Relaxed point defects in K2ZnSiO4 (I-4)

Each is one defect in a periodic cell, named by the atoms that it adds and removes. Nearby atoms may have rearranged, and its site needn't be the most stable one. Unless it was free, the lattice is the bulk crystal's, which may come from another functional.

One Zn vacancy (K16O32Si8Zn7, net moment 2 μB), relaxed in r2SCAN:
63
Lattice="5.5672 5.5672 -7.4291 5.5672 -5.5672 -7.4291 -5.5672 -5.5672 -7.4291" pbc="T T T"
O 4.58 -3.297 -19.243
Zn 2.84 -8.173 -18.586
O 3.411 -6.502 -17.755
O 2.188 -4.078 -17.351
Si 2.712 -5.483 -16.683
K 5.382 -2.923 -16.617
O 1.386 -6.242 -16.075
O 3.798 -5.094 -15.524
K 8.154 -2.686 -14.968
K 2.705 -8.2 -14.84
K 2.611 -2.79 -14.796
Zn 5.596 -0.106 -14.808
O 4.955 -1.785 -14.019
O -0.663 -7.277 -13.904
O 0.682 -9.656 -13.754
O 6.159 -4.222 -13.761
O 0.63 -4.356 -13.633
K 8.849 0.032 -13.224
K 2.847 0.065 -13.062
Si 0.084 -8.377 -12.956
Si 0.05 -2.98 -12.951
Si 5.653 -2.861 -12.995
K 2.968 -5.462 -12.881
O 1.362 -2.177 -12.362
O 7.006 -2.148 -12.399
O 1.435 -7.672 -12.325
O 4.566 -3.3 -11.854
O 4.533 2.221 -11.872
O -1.034 -3.391 -11.787
Zn -2.74 -8.314 -11.159
K 0.102 -5.706 -11.206
Zn 2.847 -2.653 -11.163
K 0.188 -0.075 -11.225
K 5.753 -0.11 -11.155
Zn 2.857 -8.245 -11.125
O 3.34 -0.948 -10.379
O -2.188 -6.572 -10.274
O 3.405 -6.563 -10.282
O 2.074 -4.185 -10.262
O -3.357 -4.089 -10.018
O 2.146 1.474 -10.017
Si 2.629 -5.448 -9.36
Si -2.724 -5.384 -9.284
K -0.092 -2.848 -9.275
Si 2.707 0.107 -9.303
K 5.396 2.825 -9.147
K 5.467 -3.102 -8.974
O -3.963 -6.316 -8.708
O 1.305 -6.205 -8.737
O 1.396 -0.622 -8.633
O 3.627 -4.834 -8.262
O -1.634 -4.932 -8.188
O 3.837 0.535 -8.202
K 2.608 -2.63 -7.386
Zn -0.039 -0.137 -7.416
Zn 5.529 -0.121 -7.45
O -0.538 -1.835 -6.588
O 4.873 3.551 -6.582
O 0.692 -4.248 -6.253
K 2.911 0.145 -5.575
Si 0.104 -2.898 -5.527
O 1.395 -2.13 -4.848
K 0.166 -0.051 -3.668
